Relaxed structures from a DFT study of the reaction N-AlMe2* + H → N-AlMe* + CH4 (ligand's removal by a hydrogen atom; following N-H* + AlMe3 → N-AlMe2* + CH4; the grafted Al is bonded to one N and one NH2 of the surface) on AlN(10-10), with one NH2 on each top Al and one H on each top N

They can include metastable forms and reference structures, such as a clean host or a free molecule. Learned potentials proposed many of the starting structures, and made any amorphous part.

A slab (Al49C2H42N60, net moment 1 μB), relaxed in r2SCAN+rVV10 with the first 72 atoms held:
153
Lattice="10.556 0 0 -4.6852 8.7729 0 0 0 30" pbc="T T F"
H 1.182 0.505 6
H 3.919 1.971 6
H 6.657 3.428 6
H -1.161 4.895 6
H 1.577 6.352 6
H 4.315 7.818 6
H 2.739 0.37 6.476
H 5.476 1.83 6.475
H 8.215 3.294 6.476
H 0.396 4.754 6.475
H 3.135 6.218 6.476
H 5.872 7.679 6.476
N 1.778 0.233 6.77
N 4.515 1.695 6.77
N 7.253 3.156 6.771
N -0.566 4.62 6.77
N 2.173 6.081 6.771
N 4.91 7.544 6.77
H 8.093 1.277 7.665
H 0.274 2.738 7.665
H 3.012 4.201 7.665
H 5.75 5.662 7.665
H -2.068 7.125 7.665
H 0.67 8.586 7.665
Al 1.391 0.721 8.49
Al 4.128 2.183 8.49
Al 6.866 3.645 8.49
Al -0.952 5.107 8.49
Al 1.786 6.569 8.49
Al 4.524 8.031 8.49
N 8.298 0.921 8.607
N 0.48 2.384 8.607
N 3.218 3.846 8.607
N 5.956 5.308 8.607
N -1.863 6.77 8.607
N 0.875 8.232 8.607
N 3.023 0.95 9.423
N 5.761 2.412 9.423
N -2.057 3.875 9.423
N 0.681 5.337 9.423
N 3.418 6.799 9.423
N -4.4 8.261 9.423
Al 6.633 0.752 9.457
Al 9.371 2.214 9.457
Al 1.553 3.676 9.457
Al 4.29 5.138 9.457
Al 7.028 6.6 9.457
Al -0.79 8.062 9.457
Al 0.003 0.001 11.213
N 6.924 0.212 11.232
Al 2.741 1.463 11.213
N -0.894 1.674 11.232
Al 5.479 2.925 11.213
N 1.843 3.136 11.232
Al -2.339 4.387 11.213
N 4.581 4.598 11.232
Al 0.398 5.849 11.213
N -3.237 6.06 11.232
Al 3.136 7.311 11.213
N -0.499 7.522 11.232
Al 5.278 0.001 12.131
N 1.648 0.213 12.116
Al 8.016 1.463 12.131
N 4.386 1.676 12.116
Al 0.198 2.925 12.131
N 7.124 3.138 12.116
Al 2.936 4.387 12.131
N -0.694 4.6 12.116
Al 5.673 5.849 12.131
N 2.043 6.062 12.116
Al -2.145 7.311 12.131
N 4.781 7.524 12.116
Al 1.368 0.732 13.904
N 8.294 0.942 13.917
Al 4.109 2.193 13.903
N 0.475 2.407 13.921
Al 6.846 3.657 13.904
N 3.214 3.868 13.92
Al -0.966 5.121 13.91
N 5.95 5.331 13.92
Al 1.767 6.58 13.911
N -1.867 6.791 13.916
Al 4.497 8.039 13.911
N 0.873 8.253 13.918
Al 6.654 0.726 14.819
N 3.017 0.941 14.796
Al 9.382 2.192 14.817
N 5.757 2.403 14.798
Al 1.567 3.66 14.82
N -2.059 3.869 14.799
Al 4.301 5.122 14.822
N 0.678 5.334 14.821
Al -3.512 6.583 14.816
N 3.406 6.793 14.823
Al -0.773 8.036 14.814
N 6.145 8.254 14.802
Al 10.536 0.022 16.575
N 6.934 0.201 16.61
Al 2.728 1.49 16.567
N 9.645 1.671 16.612
Al 5.459 2.953 16.569
N 1.836 3.144 16.611
Al -2.353 4.417 16.568
N 4.576 4.61 16.61
Al 0.435 5.871 16.619
N -3.225 6.072 16.603
Al 3.1 7.291 16.625
N -0.489 7.511 16.6
N 1.65 0.205 17.396
N 4.404 1.639 17.401
N 7.127 3.134 17.403
N -0.687 4.585 17.424
N 4.792 7.503 17.432
Al 7.997 1.465 17.539
Al 0.201 2.898 17.511
Al 2.939 4.38 17.545
Al 5.7 5.821 17.533
Al -2.132 7.318 17.525
Al 0.602 8.756 17.486
N 2.045 6.055 17.572
H 4.183 2.046 18.324
H 6.895 3.524 18.332
H 1.528 0.532 18.367
H -0.835 4.85 18.399
H 4.655 7.77 18.408
N 3.254 3.727 19.21
N 6.082 5.265 19.231
N 8.07 1.176 19.335
N 0.379 2.381 19.278
N -1.94 7.118 19.318
N 0.886 8.221 19.263
Al 1.81 6.493 19.453
H -0.432 1.859 19.605
H 6.913 5.738 19.583
H 6.126 0.169 19.726
H 2.64 3.106 19.718
H -0.029 8.147 19.712
H 4.049 3.952 19.786
H 8.306 0.353 19.867
H -1.439 6.445 19.874
H -2.431 7.755 19.936
H 1.58 1.187 19.985
H 7.931 1.945 19.977
H 0.59 3.074 19.984
H 5.389 5.343 19.962
H -0.284 4.906 20.308
H 4.337 7.271 20.275
C 0.609 5.44 20.647
C 3.376 6.884 20.625
H 1.219 4.701 21.178
H 3.616 5.964 21.17
H 0.261 6.139 21.421
H 3.024 7.586 21.394

A slab (Al49C2H42N60, net moment 1 μB), relaxed in r2SCAN+rVV10 with the first 72 atoms held:
153
Lattice="10.556 0 0 -4.6852 8.7729 0 0 0 30" pbc="T T F"
H 1.182 0.505 6
H 3.919 1.971 6
H 6.657 3.428 6
H -1.161 4.895 6
H 1.577 6.352 6
H 4.315 7.818 6
H 2.739 0.37 6.476
H 5.476 1.83 6.475
H 8.215 3.294 6.476
H 0.396 4.754 6.475
H 3.135 6.218 6.476
H 5.872 7.679 6.476
N 1.778 0.233 6.77
N 4.515 1.695 6.77
N 7.253 3.156 6.771
N -0.566 4.62 6.77
N 2.173 6.081 6.771
N 4.91 7.544 6.77
H 8.093 1.277 7.665
H 0.274 2.738 7.665
H 3.012 4.201 7.665
H 5.75 5.662 7.665
H -2.068 7.125 7.665
H 0.67 8.586 7.665
Al 1.391 0.721 8.49
Al 4.128 2.183 8.49
Al 6.866 3.645 8.49
Al -0.952 5.107 8.49
Al 1.786 6.569 8.49
Al 4.524 8.031 8.49
N 8.298 0.921 8.607
N 0.48 2.384 8.607
N 3.218 3.846 8.607
N 5.956 5.308 8.607
N -1.863 6.77 8.607
N 0.875 8.232 8.607
N 3.023 0.95 9.423
N 5.761 2.412 9.423
N -2.057 3.875 9.423
N 0.681 5.337 9.423
N 3.418 6.799 9.423
N -4.4 8.261 9.423
Al 6.633 0.752 9.457
Al 9.371 2.214 9.457
Al 1.553 3.676 9.457
Al 4.29 5.138 9.457
Al 7.028 6.6 9.457
Al -0.79 8.062 9.457
Al 0.003 0.001 11.213
N 6.924 0.212 11.232
Al 2.741 1.463 11.213
N -0.894 1.674 11.232
Al 5.479 2.925 11.213
N 1.843 3.136 11.232
Al -2.339 4.387 11.213
N 4.581 4.598 11.232
Al 0.398 5.849 11.213
N -3.237 6.06 11.232
Al 3.136 7.311 11.213
N -0.499 7.522 11.232
Al 5.278 0.001 12.131
N 1.648 0.213 12.116
Al 8.016 1.463 12.131
N 4.386 1.676 12.116
Al 0.198 2.925 12.131
N 7.124 3.138 12.116
Al 2.936 4.387 12.131
N -0.694 4.6 12.116
Al 5.673 5.849 12.131
N 2.043 6.062 12.116
Al -2.145 7.311 12.131
N 4.781 7.524 12.116
Al 1.369 0.731 13.904
N 8.294 0.943 13.917
Al 4.108 2.193 13.9
N 0.477 2.407 13.921
Al 6.845 3.657 13.903
N 3.213 3.868 13.92
Al -0.965 5.122 13.909
N 5.949 5.331 13.921
Al 1.766 6.579 13.914
N -1.865 6.792 13.917
Al 4.496 8.039 13.909
N 0.874 8.253 13.92
Al 6.655 0.726 14.821
N 3.019 0.94 14.796
Al -1.173 2.194 14.814
N 5.754 2.401 14.795
Al 1.568 3.661 14.822
N -2.059 3.87 14.796
Al 4.3 5.123 14.823
N 0.677 5.333 14.826
Al -3.512 6.583 14.816
N 3.405 6.794 14.827
Al -0.771 8.034 14.817
N 6.143 8.253 14.796
Al 10.534 0.021 16.568
N 6.937 0.21 16.616
Al 2.728 1.495 16.564
N 9.648 1.673 16.604
Al 5.453 2.954 16.562
N 1.841 3.149 16.613
Al -2.352 4.418 16.564
N 4.574 4.61 16.61
Al 0.434 5.862 16.629
N -3.22 6.074 16.604
Al 3.1 7.296 16.63
N -0.482 7.508 16.607
N 1.653 0.204 17.374
N 4.398 1.647 17.409
N 7.116 3.142 17.387
N -0.69 4.566 17.437
N 4.794 7.503 17.433
Al 8.007 1.484 17.536
Al 0.208 2.882 17.523
Al 5.703 5.824 17.533
Al -2.126 7.324 17.524
Al 0.602 8.762 17.489
Al 2.94 4.391 17.553
N 2.042 6.061 17.583
H 1.45 0.497 18.339
H 4.162 2.01 18.344
H 6.892 3.521 18.321
H -0.844 4.855 18.404
H 4.674 7.779 18.41
N 3.353 3.749 19.227
N 6.098 5.269 19.234
N 8.059 1.265 19.345
N 0.535 2.337 19.257
N -1.896 7.168 19.319
N 0.943 8.278 19.269
H 4.315 3.893 19.519
Al 1.831 6.551 19.456
H 1.455 2.513 19.645
H 6.986 5.65 19.552
H 6.281 0.202 19.654
H 0.397 0.526 19.802
H 0.067 8.28 19.79
H 8.705 0.68 19.857
H 7.872 2.081 19.916
H -1.341 6.525 19.862
H -2.587 7.593 19.927
H -0.152 2.509 19.978
H 2.78 3.958 20.032
H 5.436 5.458 19.976
H -0.225 4.892 20.243
H 4.337 7.352 20.26
C 0.64 5.444 20.62
C 3.403 6.912 20.62
H 1.221 4.705 21.182
H 3.685 5.999 21.156
H 0.256 6.134 21.385
H 3.034 7.601 21.392

A slab (Al49C2H42N60, net moment 1 μB), relaxed in r2SCAN+rVV10 with the first 72 atoms held:
153
Lattice="10.556 0 0 -4.6852 8.7729 0 0 0 30" pbc="T T F"
H 1.182 0.505 6
H 3.919 1.971 6
H 6.657 3.428 6
H -1.161 4.895 6
H 1.577 6.352 6
H 4.315 7.818 6
H 2.739 0.37 6.476
H 5.476 1.83 6.475
H 8.215 3.294 6.476
H 0.396 4.754 6.475
H 3.135 6.218 6.476
H 5.872 7.679 6.476
N 1.778 0.233 6.77
N 4.515 1.695 6.77
N 7.253 3.156 6.771
N -0.566 4.62 6.77
N 2.173 6.081 6.771
N 4.91 7.544 6.77
H 8.093 1.277 7.665
H 0.274 2.738 7.665
H 3.012 4.201 7.665
H 5.75 5.662 7.665
H -2.068 7.125 7.665
H 0.67 8.586 7.665
Al 1.391 0.721 8.49
Al 4.128 2.183 8.49
Al 6.866 3.645 8.49
Al -0.952 5.107 8.49
Al 1.786 6.569 8.49
Al 4.524 8.031 8.49
N 8.298 0.921 8.607
N 0.48 2.384 8.607
N 3.218 3.846 8.607
N 5.956 5.308 8.607
N -1.863 6.77 8.607
N 0.875 8.232 8.607
N 3.023 0.95 9.423
N 5.761 2.412 9.423
N -2.057 3.875 9.423
N 0.681 5.337 9.423
N 3.418 6.799 9.423
N -4.4 8.261 9.423
Al 6.633 0.752 9.457
Al 9.371 2.214 9.457
Al 1.553 3.676 9.457
Al 4.29 5.138 9.457
Al 7.028 6.6 9.457
Al -0.79 8.062 9.457
Al 0.003 0.001 11.213
N 6.924 0.212 11.232
Al 2.741 1.463 11.213
N -0.894 1.674 11.232
Al 5.479 2.925 11.213
N 1.843 3.136 11.232
Al -2.339 4.387 11.213
N 4.581 4.598 11.232
Al 0.398 5.849 11.213
N -3.237 6.06 11.232
Al 3.136 7.311 11.213
N -0.499 7.522 11.232
Al 5.278 0.001 12.131
N 1.648 0.213 12.116
Al 8.016 1.463 12.131
N 4.386 1.676 12.116
Al 0.198 2.925 12.131
N 7.124 3.138 12.116
Al 2.936 4.387 12.131
N -0.694 4.6 12.116
Al 5.673 5.849 12.131
N 2.043 6.062 12.116
Al -2.145 7.311 12.131
N 4.781 7.524 12.116
Al 1.37 0.734 13.904
N 8.295 0.941 13.917
Al 4.109 2.194 13.902
N 0.477 2.408 13.92
Al 6.847 3.656 13.903
N 3.212 3.868 13.917
Al -0.964 5.121 13.91
N 5.947 5.328 13.918
Al 1.767 6.581 13.913
N -1.867 6.791 13.918
Al 4.498 8.039 13.911
N 0.871 8.253 13.921
Al 6.655 0.724 14.819
N 3.019 0.943 14.799
Al -1.17 2.191 14.818
N 5.758 2.4 14.797
Al 1.566 3.664 14.823
N -2.059 3.867 14.793
Al 4.298 5.12 14.82
N 0.678 5.34 14.823
Al 7.039 6.58 14.81
N 3.406 6.794 14.827
Al -0.776 8.037 14.818
N 6.147 8.253 14.799
Al -0.011 0.019 16.573
N 6.931 0.199 16.614
Al 2.724 1.504 16.568
N 9.653 1.665 16.608
Al 5.458 2.953 16.564
N 1.836 3.152 16.608
Al -2.346 4.414 16.562
N 4.566 4.602 16.604
Al 0.431 5.867 16.626
N 7.315 6.062 16.596
Al 3.105 7.291 16.632
N -0.5 7.515 16.616
N 1.665 0.207 17.395
N 4.399 1.651 17.409
N 7.131 3.128 17.393
N -0.683 4.573 17.417
N 4.805 7.497 17.436
Al 8.01 1.46 17.531
Al 0.201 2.893 17.541
Al 5.688 5.806 17.533
Al -2.157 7.302 17.507
Al 0.593 8.766 17.479
Al 2.929 4.387 17.554
N 2.04 6.069 17.585
H 4.212 2.061 18.339
H 6.957 3.508 18.334
H 1.491 0.529 18.356
H -0.857 4.904 18.37
H 4.68 7.767 18.414
N 3.204 3.67 19.221
N 5.963 5.157 19.225
N 8.001 1.152 19.336
N 0.454 2.321 19.254
N -2.094 6.799 19.261
N 0.918 8.281 19.269
H 2.498 3 19.515
H 5.317 4.429 19.51
Al 1.776 6.519 19.462
H 6.304 0.209 19.577
H -0.172 1.601 19.592
H -2.581 5.958 19.552
H 8.419 0.373 19.827
H 8.128 1.967 19.925
H 0.123 8.377 19.892
H 0.555 2.989 20.006
H 3.428 4.239 20.025
H 6.022 5.814 19.994
H -1.491 7.093 20.012
H -3.656 7.849 19.957
H -0.313 4.948 20.265
H 4.313 7.267 20.255
C 0.574 5.461 20.64
C 3.361 6.87 20.62
H 1.173 4.716 21.177
H 3.634 5.969 21.182
H 0.212 6.148 21.419
H 3.008 7.578 21.383

A slab (Al49CH38N60, net moment 1 μB), relaxed in r2SCAN+rVV10 with the first 72 atoms held:
148
Lattice="10.556 0 0 -4.6852 8.7729 0 0 0 30" pbc="T T F"
H 1.182 0.505 6
H 3.919 1.971 6
H 6.657 3.428 6
H -1.161 4.895 6
H 1.577 6.352 6
H 4.315 7.818 6
H 2.739 0.37 6.476
H 5.476 1.83 6.475
H 8.215 3.294 6.476
H 0.396 4.754 6.475
H 3.135 6.218 6.476
H 5.872 7.679 6.476
N 1.778 0.233 6.77
N 4.515 1.695 6.77
N 7.253 3.156 6.771
N -0.566 4.62 6.77
N 2.173 6.081 6.771
N 4.91 7.544 6.77
H 8.093 1.277 7.665
H 0.274 2.738 7.665
H 3.012 4.201 7.665
H 5.75 5.662 7.665
H -2.068 7.125 7.665
H 0.67 8.586 7.665
Al 1.391 0.721 8.49
Al 4.128 2.183 8.49
Al 6.866 3.645 8.49
Al -0.952 5.107 8.49
Al 1.786 6.569 8.49
Al 4.524 8.031 8.49
N 8.298 0.921 8.607
N 0.48 2.384 8.607
N 3.218 3.846 8.607
N 5.956 5.308 8.607
N -1.863 6.77 8.607
N 0.875 8.232 8.607
N 3.023 0.95 9.423
N 5.761 2.412 9.423
N -2.057 3.875 9.423
N 0.681 5.337 9.423
N 3.418 6.799 9.423
N -4.4 8.261 9.423
Al 6.633 0.752 9.457
Al 9.371 2.214 9.457
Al 1.553 3.676 9.457
Al 4.29 5.138 9.457
Al 7.028 6.6 9.457
Al -0.79 8.062 9.457
Al 0.003 0.001 11.213
N 6.924 0.212 11.232
Al 2.741 1.463 11.213
N -0.894 1.674 11.232
Al 5.479 2.925 11.213
N 1.843 3.136 11.232
Al -2.339 4.387 11.213
N 4.581 4.598 11.232
Al 0.398 5.849 11.213
N -3.237 6.06 11.232
Al 3.136 7.311 11.213
N -0.499 7.522 11.232
Al 5.278 0.001 12.131
N 1.648 0.213 12.116
Al 8.016 1.463 12.131
N 4.386 1.676 12.116
Al 0.198 2.925 12.131
N 7.124 3.138 12.116
Al 2.936 4.387 12.131
N -0.694 4.6 12.116
Al 5.673 5.849 12.131
N 2.043 6.062 12.116
Al -2.145 7.311 12.131
N 4.781 7.524 12.116
Al 1.374 0.74 13.9
N 8.294 0.938 13.915
Al 4.106 2.198 13.906
N 0.473 2.412 13.93
Al 6.851 3.658 13.907
N 3.204 3.866 13.924
Al -0.958 5.117 13.925
N 5.947 5.323 13.918
Al 1.762 6.579 13.907
N -1.867 6.784 13.913
Al 4.507 8.039 13.899
N 0.863 8.252 13.912
Al 6.64 0.736 14.795
N 3.013 0.95 14.809
Al 9.381 2.183 14.824
N 5.756 2.413 14.805
Al 1.561 3.669 14.844
N -2.056 3.859 14.817
Al 4.302 5.105 14.826
Al 7.045 6.566 14.809
N 3.417 6.785 14.792
Al -0.785 8.035 14.809
N -4.395 8.25 14.786
N 0.685 5.349 14.853
Al 0.01 0.019 16.549
N 6.891 0.196 16.571
Al 2.715 1.527 16.578
N 9.641 1.643 16.621
Al 5.471 2.948 16.589
N 1.813 3.175 16.649
Al -2.338 4.38 16.6
N 4.561 4.59 16.621
N 7.323 6.028 16.592
Al 3.127 7.315 16.553
N -0.519 7.511 16.593
Al 0.457 5.899 16.668
Al 5.222 0.011 17.441
N 1.667 0.204 17.411
N 4.385 1.67 17.413
N 4.831 7.485 17.368
N 7.158 3.057 17.472
N -0.671 4.603 17.456
Al 5.694 5.796 17.521
Al -2.161 7.274 17.51
Al 8.012 1.358 17.55
Al 0.162 2.896 17.568
Al 2.92 4.426 17.617
N 2.101 6.18 17.634
H 4.178 2.073 18.345
H 1.497 0.472 18.388
H 6.966 3.472 18.397
H -0.841 4.871 18.429
H 4.769 7.736 18.355
N 7.932 0.302 19.21
N 3.152 3.627 19.248
N 5.899 5.222 19.23
N 0.618 8.189 19.242
N 0.061 2.445 19.319
N -1.945 6.891 19.293
Al 2.249 7.233 19.292
H -0.228 7.595 19.408
H 2.357 3.056 19.532
H 5.284 4.518 19.617
H -2.211 5.977 19.644
H 8.852 0.262 19.667
H 0.241 1.546 19.757
H 5.261 0.157 19.941
H 7.401 0.854 19.898
H 6.217 5.817 19.983
H -2.323 7.558 19.964
H 0.042 3.135 20.062
H 3.394 4.174 20.063
C 2.716 6.444 21.005
H 3.754 6.107 21.078
H 2.068 5.6 21.267
H 2.581 7.207 21.781

A slab (Al49CH38N60, net moment 1 μB), relaxed in r2SCAN+rVV10 with the first 72 atoms held:
148
Lattice="10.556 0 0 -4.6852 8.7729 0 0 0 30" pbc="T T F"
H 1.182 0.505 6
H 3.919 1.971 6
H 6.657 3.428 6
H -1.161 4.895 6
H 1.577 6.352 6
H 4.315 7.818 6
H 2.739 0.37 6.476
H 5.476 1.83 6.475
H 8.215 3.294 6.476
H 0.396 4.754 6.475
H 3.135 6.218 6.476
H 5.872 7.679 6.476
N 1.778 0.233 6.77
N 4.515 1.695 6.77
N 7.253 3.156 6.771
N -0.566 4.62 6.77
N 2.173 6.081 6.771
N 4.91 7.544 6.77
H 8.093 1.277 7.665
H 0.274 2.738 7.665
H 3.012 4.201 7.665
H 5.75 5.662 7.665
H -2.068 7.125 7.665
H 0.67 8.586 7.665
Al 1.391 0.721 8.49
Al 4.128 2.183 8.49
Al 6.866 3.645 8.49
Al -0.952 5.107 8.49
Al 1.786 6.569 8.49
Al 4.524 8.031 8.49
N 8.298 0.921 8.607
N 0.48 2.384 8.607
N 3.218 3.846 8.607
N 5.956 5.308 8.607
N -1.863 6.77 8.607
N 0.875 8.232 8.607
N 3.023 0.95 9.423
N 5.761 2.412 9.423
N -2.057 3.875 9.423
N 0.681 5.337 9.423
N 3.418 6.799 9.423
N -4.4 8.261 9.423
Al 6.633 0.752 9.457
Al 9.371 2.214 9.457
Al 1.553 3.676 9.457
Al 4.29 5.138 9.457
Al 7.028 6.6 9.457
Al -0.79 8.062 9.457
Al 0.003 0.001 11.213
N 6.924 0.212 11.232
Al 2.741 1.463 11.213
N -0.894 1.674 11.232
Al 5.479 2.925 11.213
N 1.843 3.136 11.232
Al -2.339 4.387 11.213
N 4.581 4.598 11.232
Al 0.398 5.849 11.213
N -3.237 6.06 11.232
Al 3.136 7.311 11.213
N -0.499 7.522 11.232
Al 5.278 0.001 12.131
N 1.648 0.213 12.116
Al 8.016 1.463 12.131
N 4.386 1.676 12.116
Al 0.198 2.925 12.131
N 7.124 3.138 12.116
Al 2.936 4.387 12.131
N -0.694 4.6 12.116
Al 5.673 5.849 12.131
N 2.043 6.062 12.116
Al -2.145 7.311 12.131
N 4.781 7.524 12.116
Al 1.372 0.731 13.907
N 8.294 0.945 13.918
Al 4.11 2.194 13.906
N 0.475 2.404 13.92
Al 6.846 3.655 13.907
N 3.214 3.868 13.919
Al -0.973 5.12 13.906
N 5.955 5.33 13.919
Al 1.765 6.578 13.908
N -1.868 6.793 13.918
Al 4.501 8.042 13.907
N 0.872 8.254 13.92
Al 6.653 0.728 14.82
N 3.022 0.944 14.808
Al -1.172 2.193 14.821
N 5.754 2.402 14.811
Al 1.565 3.658 14.815
N -2.064 3.868 14.806
Al 4.307 5.123 14.812
N 0.669 5.329 14.805
Al -3.511 6.582 14.821
N 3.41 6.794 14.806
Al -0.774 8.038 14.819
N -4.408 8.254 14.803
Al 10.536 0.024 16.577
N 6.932 0.215 16.609
Al 2.73 1.479 16.585
N 9.652 1.677 16.612
Al 5.468 2.943 16.587
N 1.849 3.135 16.606
Al -2.348 4.414 16.579
N 4.591 4.6 16.6
Al 0.412 5.876 16.594
N -3.223 6.068 16.612
Al 3.095 7.306 16.599
N -0.501 7.52 16.609
N 1.645 0.199 17.416
N 7.134 3.132 17.432
N -0.679 4.579 17.428
N 4.784 7.501 17.412
N 4.406 1.638 17.455
Al 0.214 2.893 17.535
Al 2.929 4.415 17.464
Al 5.695 5.833 17.53
N 2.029 6.058 17.471
Al -2.134 7.317 17.545
Al 0.624 8.723 17.52
Al 8.015 1.453 17.552
H 1.471 0.599 18.35
H 4.228 1.96 18.41
H 6.908 3.473 18.375
H -0.838 4.857 18.398
H 4.617 7.743 18.395
N 0.498 2.295 19.238
N 8.12 1.103 19.333
N 3.131 4.286 19.3
N 5.981 5.34 19.272
N -1.883 7.085 19.33
N 0.992 8.133 19.262
Al 2.004 6.314 19.415
H -0.279 1.735 19.581
H 4.088 4.28 19.64
H 6.913 5.582 19.597
H 6.241 0.072 19.726
H 8.287 0.214 19.794
H 2.617 3.598 19.836
H -1.31 6.426 19.833
H 0.115 8.029 19.773
H 8.135 1.837 20.028
H 0.747 2.92 19.992
H 5.343 5.725 19.965
H -2.542 7.486 19.984
H -0.078 4.846 20.323
C 0.726 5.482 20.72
H 0.242 6.243 21.343
H 1.282 4.84 21.411

A slab (Al49CH38N60, net moment 1 μB), relaxed in r2SCAN+rVV10 with the first 72 atoms held:
148
Lattice="10.556 0 0 -4.6852 8.7729 0 0 0 30" pbc="T T F"
H 1.182 0.505 6
H 3.919 1.971 6
H 6.657 3.428 6
H -1.161 4.895 6
H 1.577 6.352 6
H 4.315 7.818 6
H 2.739 0.37 6.476
H 5.476 1.83 6.475
H 8.215 3.294 6.476
H 0.396 4.754 6.475
H 3.135 6.218 6.476
H 5.872 7.679 6.476
N 1.778 0.233 6.77
N 4.515 1.695 6.77
N 7.253 3.156 6.771
N -0.566 4.62 6.77
N 2.173 6.081 6.771
N 4.91 7.544 6.77
H 8.093 1.277 7.665
H 0.274 2.738 7.665
H 3.012 4.201 7.665
H 5.75 5.662 7.665
H -2.068 7.125 7.665
H 0.67 8.586 7.665
Al 1.391 0.721 8.49
Al 4.128 2.183 8.49
Al 6.866 3.645 8.49
Al -0.952 5.107 8.49
Al 1.786 6.569 8.49
Al 4.524 8.031 8.49
N 8.298 0.921 8.607
N 0.48 2.384 8.607
N 3.218 3.846 8.607
N 5.956 5.308 8.607
N -1.863 6.77 8.607
N 0.875 8.232 8.607
N 3.023 0.95 9.423
N 5.761 2.412 9.423
N -2.057 3.875 9.423
N 0.681 5.337 9.423
N 3.418 6.799 9.423
N -4.4 8.261 9.423
Al 6.633 0.752 9.457
Al 9.371 2.214 9.457
Al 1.553 3.676 9.457
Al 4.29 5.138 9.457
Al 7.028 6.6 9.457
Al -0.79 8.062 9.457
Al 0.003 0.001 11.213
N 6.924 0.212 11.232
Al 2.741 1.463 11.213
N -0.894 1.674 11.232
Al 5.479 2.925 11.213
N 1.843 3.136 11.232
Al -2.339 4.387 11.213
N 4.581 4.598 11.232
Al 0.398 5.849 11.213
N -3.237 6.06 11.232
Al 3.136 7.311 11.213
N -0.499 7.522 11.232
Al 5.278 0.001 12.131
N 1.648 0.213 12.116
Al 8.016 1.463 12.131
N 4.386 1.676 12.116
Al 0.198 2.925 12.131
N 7.124 3.138 12.116
Al 2.936 4.387 12.131
N -0.694 4.6 12.116
Al 5.673 5.849 12.131
N 2.043 6.062 12.116
Al -2.145 7.311 12.131
N 4.781 7.524 12.116
Al 1.373 0.739 13.899
N 8.296 0.941 13.917
Al 4.105 2.197 13.905
N 0.474 2.413 13.932
Al 6.852 3.659 13.907
N 3.206 3.866 13.922
Al -0.959 5.117 13.926
N 5.951 5.326 13.92
Al 1.759 6.578 13.906
N -1.867 6.783 13.914
Al 4.507 8.039 13.899
N 0.862 8.251 13.911
Al 6.639 0.736 14.787
N 3.014 0.946 14.805
Al 9.381 2.189 14.828
N 5.755 2.413 14.803
Al 1.564 3.671 14.841
N -2.058 3.862 14.822
Al 4.304 5.107 14.821
Al -3.506 6.568 14.818
N 3.413 6.782 14.786
Al -0.785 8.031 14.811
N -4.397 8.25 14.785
N 0.683 5.348 14.856
Al 0.011 0.026 16.548
Al 3.119 7.307 16.546
N 6.889 0.191 16.559
Al 2.711 1.518 16.573
N 9.64 1.657 16.632
Al 5.472 2.954 16.585
N 1.831 3.181 16.641
Al -2.337 4.376 16.61
N 4.572 4.599 16.617
N -3.218 6.031 16.606
N -0.514 7.505 16.599
Al 0.455 5.89 16.676
N 4.82 7.49 17.34
Al 5.228 0.016 17.428
N 1.667 0.196 17.409
N 4.383 1.671 17.395
Al 8.001 1.35 17.53
N 7.153 3.055 17.476
N -0.669 4.584 17.468
Al 5.7 5.814 17.512
Al -2.15 7.286 17.533
Al 0.205 2.888 17.568
Al 2.943 4.427 17.612
N 2.098 6.172 17.642
H 1.415 0.548 18.346
H 4.14 2.009 18.339
H 4.755 7.727 18.328
H 6.934 3.441 18.408
H -0.824 4.814 18.453
N 7.991 0.305 19.203
N 5.972 5.352 19.246
N 0.674 8.27 19.238
N 0.435 2.269 19.265
N 3.303 3.7 19.252
N -1.878 7.008 19.329
Al 2.259 7.245 19.297
H -0.22 7.756 19.435
H 8.927 0.268 19.622
H 4.255 3.719 19.602
H 1.326 2.409 19.729
H 6.767 5.76 19.719
H -1.727 6.119 19.793
H 5.383 0.272 19.904
H 7.485 0.861 19.91
H 5.214 5.312 19.913
H -0.29 2.352 19.969
H 2.708 3.913 20.043
H -2.403 7.586 19.979
C 2.601 6.449 21.037
H 3.587 6.011 21.2
H 1.858 5.672 21.26
H 2.472 7.232 21.795
